Relaxed structures: Pnma PdGe(101) on Pm-3m MgAu(110)

3 cells of PdGe(101) on 6 of MgAu(110), with [1-1-1] along [1-10]; the film is strained by +2.9% and −3.2% in the plane and −0.2% along its normal. The learned potential PET-MAD placed the film on the substrate, for up to three pairs of terminations. DFT then relaxed up to 6 Å on each side of the interface, with the rest of the substrate held and the rest of the film rigid, and the same atoms of each slab alone.

The interface (30 Au, 36 Ge, 30 Mg and 36 Pd atoms), relaxed in r2SCAN+rVV10:
132
Lattice="0 9.2018 0 -9.7599 -4.6009 0 0 0 35.84" pbc="T T F"
Mg -6.507 0 6.673
Mg -3.254 0 6.673
Mg 0 0 6.673
Mg -6.507 4.601 6.673
Mg -3.254 4.601 6.673
Mg 0 4.601 6.673
Au -8.133 -2.303 6.836
Au -8.133 2.298 6.836
Au -4.88 2.298 6.836
Au -1.626 2.298 6.836
Au -4.88 6.899 6.836
Au -1.626 6.899 6.836
Mg -6.508 -2.3 9.032
Au -8.136 -0.001 9.029
Au -4.883 -0.001 9.029
Au -1.63 -0.001 9.029
Mg -6.508 2.301 9.032
Mg -3.255 2.301 9.032
Mg -0.002 2.301 9.032
Au -8.136 4.6 9.029
Au -4.883 4.6 9.029
Au -1.63 4.6 9.029
Mg -3.255 6.902 9.032
Mg -0.002 6.902 9.032
Au -8.133 -2.3 11.324
Au -4.88 -2.3 11.324
Mg -6.507 0 11.324
Mg -3.253 0 11.324
Mg 0 0 11.324
Au -8.133 2.3 11.324
Au -4.88 2.3 11.324
Au -1.627 2.3 11.324
Mg -6.507 4.601 11.324
Mg -3.253 4.601 11.324
Mg 0 4.601 11.324
Au -1.627 6.901 11.324
Mg -9.738 -2.307 13.546
Mg -3.254 2.317 13.544
Mg -3.264 6.924 13.489
Mg -6.527 -2.294 13.63
Mg -9.701 2.328 13.634
Mg -6.556 2.329 13.645
Au -8.102 -0.014 13.671
Au -1.642 0.002 13.743
Au -4.879 0.053 13.734
Au -1.629 4.605 13.671
Au -4.876 4.654 13.724
Au -8.138 4.598 13.818
Au -4.852 2.26 15.718
Au -1.585 2.374 15.678
Au -4.762 6.906 15.713
Au -1.731 6.989 15.664
Au -8.261 -2.343 15.887
Mg -9.738 0.186 15.901
Mg -6.493 -0.026 16.057
Mg -3.163 4.526 16.067
Mg -6.399 4.665 16.111
Mg -0.155 -0.031 16.169
Mg -3.285 0.091 16.236
Au -8.051 2.39 16.154
Pd -5.044 -1.327 18.248
Pd -8.254 0.064 18.178
Pd -1.769 1.458 18.215
Pd -5.058 3.243 18.203
Pd -8.177 4.651 18.169
Pd -1.747 6.066 18.218
Ge -7.325 -2.275 18.329
Ge -0.864 3.718 18.3
Ge -4.198 5.519 18.376
Ge -9.177 2.384 18.714
Ge -2.651 -0.786 18.896
Ge -5.934 0.956 18.867
Ge -3.551 2.093 19.839
Ge -0.243 0.476 19.851
Ge -6.784 3.596 19.907
Ge -8.641 -0.921 20.534
Ge -2.123 5.169 20.548
Ge -5.386 -2.413 20.58
Pd -7.719 -3.299 20.75
Pd -7.731 1.37 20.733
Pd -1.206 2.8 20.741
Pd -1.161 7.435 20.741
Pd -4.438 -0.155 20.767
Pd -4.483 4.401 20.766
Pd -6.79 -1.039 22.332
Pd -0.27 5.074 22.325
Pd -3.498 6.62 22.338
Pd -0.239 0.51 22.366
Pd -3.502 2.063 22.361
Pd -6.763 3.595 22.389
Ge -2.57 -0.316 22.515
Ge -5.845 1.221 22.511
Ge -9.097 2.739 22.54
Ge -7.707 -3.304 23.225
Ge -1.201 2.83 23.225
Ge -4.454 4.364 23.225
Ge -5.286 -2.094 24.114
Ge -8.539 -0.56 24.114
Ge -2.033 5.574 24.114
Ge -3.89 1.045 24.805
Ge -7.144 2.579 24.805
Ge -0.637 8.713 24.805
Pd -2.972 -1.34 24.943
Pd -6.226 0.194 24.943
Pd -9.479 1.727 24.943
Pd -9.457 -2.819 24.981
Pd -2.95 3.315 24.981
Pd -6.203 4.849 24.981
Pd -2.031 0.921 26.533
Pd -5.284 2.455 26.533
Pd -8.537 3.988 26.533
Pd -5.267 -2.132 26.576
Pd -8.52 -0.599 26.576
Pd -2.014 5.536 26.576
Ge -7.592 -2.916 26.814
Ge -1.085 3.219 26.814
Ge -4.338 4.752 26.814
Ge -2.919 -1.301 27.455
Ge -6.172 0.232 27.455
Ge -9.425 1.766 27.455
Ge -0.52 -0.068 28.472
Ge -3.773 1.466 28.472
Ge -7.026 3 28.472
Pd -1.407 2.263 29.033
Pd -4.66 3.797 29.033
Pd -7.913 5.33 29.033
Pd -4.666 -0.79 29.05
Pd -7.92 0.743 29.05
Pd -1.413 6.878 29.05
Ge -8.805 -1.538 29.202
Ge -2.298 4.596 29.202
Ge -5.552 6.13 29.202

The strained slab of Pnma PdGe(101) alone (36 Ge and 36 Pd atoms), relaxed in r2SCAN+rVV10:
72
Lattice="0 9.2018 0 -9.7599 -4.6009 0 0 0 25.6" pbc="T T F"
Ge -7.378 -2.362 7.446
Ge -4.123 5.317 7.448
Pd -5.052 -1.562 7.474
Pd -8.277 -0.031 7.473
Pd -1.779 1.524 7.462
Pd -5.018 3.045 7.455
Ge -0.869 3.796 7.455
Pd -8.273 4.568 7.465
Pd -1.778 6.111 7.477
Ge -2.691 -0.747 8.08
Ge -5.921 0.779 8.072
Ge -9.186 2.309 8.082
Ge -0.282 0.468 9.065
Ge -3.534 2 9.076
Ge -6.771 3.532 9.074
Ge -5.37 -2.504 9.743
Ge -8.621 -0.964 9.747
Ge -2.123 5.176 9.746
Pd -7.702 -3.304 9.977
Pd -4.426 -0.222 10.01
Pd -7.663 1.308 9.999
Pd -1.19 2.836 9.977
Pd -4.444 4.36 9.981
Pd -1.166 7.447 10.007
Pd -6.76 -1.063 11.563
Pd -0.225 0.525 11.597
Pd -3.476 2.059 11.603
Pd -6.731 3.591 11.601
Pd -0.249 5.07 11.563
Pd -3.507 6.605 11.566
Ge -2.555 -0.332 11.753
Ge -5.807 1.203 11.758
Ge -9.06 2.735 11.751
Ge -7.687 -3.316 12.442
Ge -1.18 2.819 12.442
Ge -4.433 4.352 12.442
Ge -5.265 -2.105 13.331
Ge -8.518 -0.572 13.331
Ge -2.012 5.563 13.331
Ge -3.87 1.034 14.023
Ge -7.123 2.567 14.023
Ge -0.616 8.702 14.023
Pd -9.436 -2.83 14.199
Pd -2.952 -1.351 14.161
Pd -6.205 0.182 14.161
Pd -9.458 1.716 14.161
Pd -2.929 3.304 14.199
Pd -6.183 4.838 14.199
Pd -5.246 -2.143 15.793
Pd -8.5 -0.61 15.793
Pd -2.01 0.91 15.751
Pd -5.263 2.443 15.751
Pd -8.517 3.977 15.751
Pd -1.993 5.525 15.793
Ge -7.571 -2.927 16.031
Ge -1.065 3.207 16.031
Ge -4.318 4.741 16.031
Ge -2.898 -1.313 16.673
Ge -6.152 0.221 16.673
Ge -9.405 1.755 16.673
Ge -0.499 -0.079 17.689
Ge -3.752 1.455 17.689
Ge -7.006 2.988 17.689
Pd -1.386 2.252 18.25
Pd -4.639 3.785 18.25
Pd -7.893 5.319 18.25
Pd -4.646 -0.801 18.267
Pd -7.899 0.732 18.267
Pd -1.392 6.867 18.267
Ge -8.784 -1.55 18.419
Ge -2.278 4.585 18.419
Ge -5.531 6.118 18.419

The interface (30 Au, 36 Ge, 30 Mg and 36 Pd atoms), relaxed in r2SCAN+rVV10:
132
Lattice="0 9.2018 0 -9.7599 -4.6009 0 0 0 35.84" pbc="T T F"
Mg -6.507 0 6.542
Mg -3.254 0 6.542
Mg 0 0 6.542
Mg -6.507 4.601 6.542
Mg -3.254 4.601 6.542
Mg 0 4.601 6.542
Au -8.133 -2.303 6.705
Au -8.133 2.298 6.705
Au -4.88 2.298 6.705
Au -1.626 2.298 6.705
Au -4.88 6.899 6.705
Au -1.626 6.899 6.705
Mg -6.508 -2.3 8.901
Au -8.136 -0.001 8.898
Au -4.883 -0.001 8.898
Au -1.63 -0.001 8.898
Mg -6.508 2.301 8.901
Mg -3.255 2.301 8.901
Mg -0.002 2.301 8.901
Au -8.136 4.6 8.898
Au -4.883 4.6 8.898
Au -1.63 4.6 8.898
Mg -3.255 6.902 8.901
Mg -0.002 6.902 8.901
Au -8.133 -2.3 11.193
Au -4.88 -2.3 11.193
Mg -6.507 0 11.193
Mg -3.253 0 11.193
Mg 0 0 11.193
Au -8.133 2.3 11.193
Au -4.88 2.3 11.193
Au -1.627 2.3 11.193
Mg -6.507 4.601 11.193
Mg -3.253 4.601 11.193
Mg 0 4.601 11.193
Au -1.627 6.901 11.193
Mg -3.296 2.295 13.431
Au -4.836 4.649 13.437
Mg -6.493 -2.288 13.456
Mg -6.515 2.247 13.47
Mg -9.733 2.303 13.465
Mg -0.04 2.3 13.52
Au -1.634 4.628 13.479
Mg -3.262 6.975 13.47
Au -8.143 -0.043 13.582
Au -8.181 4.609 13.555
Au -4.844 -0.004 13.697
Au -1.647 0.044 13.669
Mg -6.374 4.347 15.62
Au -8.072 -2.37 15.678
Au -4.865 2.124 15.726
Au -1.853 2.488 15.697
Mg -3.214 4.909 15.686
Au -1.573 7.075 15.668
Au -4.962 -2.256 15.757
Au -8.152 2.187 15.768
Mg -0.048 4.553 15.811
Mg -6.578 0.015 15.974
Mg -9.597 4.511 16.004
Mg -3.21 -0.015 16.245
Ge -0.356 2.022 17.696
Ge -3.707 3.337 17.7
Ge -6.988 5.519 17.806
Ge -5.412 -1.105 18.233
Ge -8.711 0.922 18.19
Ge -2.113 6.682 18.152
Pd -7.952 -1.476 18.416
Pd -7.932 3.231 18.407
Pd -1.259 4.303 18.401
Pd -4.445 5.717 18.388
Pd -1.231 -0.223 18.476
Pd -4.496 1.168 18.512
Pd -3.561 -1.188 20.002
Pd -0.365 6.609 20.044
Pd -6.865 0.463 20.062
Ge -5.957 2.713 20.075
Pd -3.541 3.488 20.148
Ge -2.66 1.096 20.203
Pd -0.366 2.062 20.194
Pd -6.791 5.096 20.211
Ge -9.186 4.292 20.278
Ge -7.781 -1.782 20.915
Ge -1.25 4.358 20.938
Ge -4.48 5.808 20.925
Ge -5.334 -0.6 21.787
Ge -8.61 0.955 21.809
Ge -2.099 7.062 21.832
Ge -0.716 1.013 22.53
Ge -3.969 2.527 22.502
Ge -7.196 4.061 22.53
Pd -6.265 -2.844 22.701
Pd -9.517 -1.316 22.719
Pd -3.05 0.155 22.666
Pd -6.297 1.696 22.665
Pd -9.548 3.241 22.682
Pd -3.01 4.791 22.719
Pd -8.593 -3.721 24.287
Pd -5.323 -0.609 24.321
Pd -8.577 0.924 24.321
Pd -2.087 2.413 24.287
Pd -5.34 3.947 24.287
Pd -2.07 7.059 24.321
Ge -7.659 -1.445 24.482
Ge -1.152 4.689 24.482
Ge -4.406 6.223 24.482
Ge -3 0.154 25.176
Ge -6.253 1.688 25.176
Ge -9.506 3.221 25.176
Ge -0.587 1.381 26.068
Ge -3.84 2.915 26.068
Ge -7.093 4.448 26.068
Pd -8.042 -2.488 26.85
Ge -5.689 -1.602 26.787
Ge -8.942 -0.068 26.787
Pd -1.535 3.646 26.85
Pd -4.788 5.18 26.85
Ge -2.435 6.066 26.787
Pd -4.729 0.682 26.928
Pd -7.983 2.216 26.928
Pd -1.476 8.35 26.928
Pd -3.815 -1.771 28.382
Pd -7.069 -0.237 28.382
Pd -0.562 5.897 28.382
Pd -0.535 1.4 28.523
Pd -3.789 2.933 28.523
Pd -7.042 4.467 28.523
Ge -2.889 0.531 28.787
Ge -6.142 2.064 28.787
Ge -9.396 3.598 28.787
Ge -7.932 -2.428 29.337
Ge -1.426 3.707 29.337
Ge -4.679 5.24 29.337

The strained slab of Pnma PdGe(101) alone (36 Ge and 36 Pd atoms), relaxed in r2SCAN+rVV10:
72
Lattice="0 9.2018 0 -9.7599 -4.6009 0 0 0 25.6" pbc="T T F"
Ge -0.481 1.992 6.987
Ge -3.725 3.529 6.988
Ge -6.985 5.077 6.988
Ge -5.485 -0.977 7.509
Ge -8.732 0.574 7.506
Ge -2.224 6.691 7.506
Pd -7.837 -1.821 7.759
Pd -1.307 4.299 7.76
Pd -4.566 5.832 7.76
Pd -1.282 -0.232 7.86
Pd -4.537 1.303 7.86
Pd -7.79 2.848 7.861
Pd -3.625 -1.111 9.328
Pd -6.878 0.428 9.329
Pd -0.37 6.561 9.331
Ge -2.662 1.145 9.465
Pd -0.312 2.013 9.482
Ge -5.911 2.685 9.465
Pd -3.556 3.543 9.48
Ge -9.168 4.219 9.47
Pd -6.817 5.082 9.481
Ge -7.754 -1.813 10.224
Ge -1.244 4.322 10.226
Ge -4.499 5.85 10.224
Ge -5.362 -0.601 11.101
Ge -8.614 0.933 11.103
Ge -2.109 7.068 11.102
Ge -0.711 0.989 11.82
Ge -3.963 2.523 11.819
Ge -7.217 4.057 11.82
Pd -6.267 -2.868 12.019
Pd -9.52 -1.335 12.021
Pd -3.041 0.155 11.966
Pd -6.292 1.689 11.966
Pd -9.546 3.222 11.967
Pd -3.014 4.8 12.02
Pd -8.607 -3.722 13.586
Pd -5.336 -0.61 13.62
Pd -8.59 0.923 13.62
Pd -2.1 2.412 13.586
Pd -5.353 3.946 13.586
Pd -2.083 7.058 13.62
Ge -7.672 -1.446 13.781
Ge -1.166 4.688 13.781
Ge -4.419 6.222 13.781
Ge -3.013 0.153 14.476
Ge -6.266 1.687 14.476
Ge -9.519 3.22 14.476
Ge -0.6 1.38 15.368
Ge -3.853 2.914 15.368
Ge -7.106 4.447 15.368
Pd -8.055 -2.489 16.149
Ge -5.702 -1.603 16.087
Ge -8.955 -0.069 16.087
Pd -1.548 3.645 16.149
Pd -4.801 5.179 16.149
Ge -2.448 6.065 16.087
Pd -4.742 0.681 16.228
Pd -7.996 2.215 16.228
Pd -1.489 8.349 16.228
Pd -3.828 -1.772 17.682
Pd -7.082 -0.238 17.682
Pd -0.575 5.896 17.682
Pd -0.548 1.399 17.822
Pd -3.802 2.932 17.822
Pd -7.055 4.466 17.822
Ge -2.902 0.53 18.087
Ge -6.155 2.063 18.087
Ge -9.409 3.597 18.087
Ge -7.945 -2.429 18.636
Ge -1.439 3.706 18.636
Ge -4.692 5.24 18.636
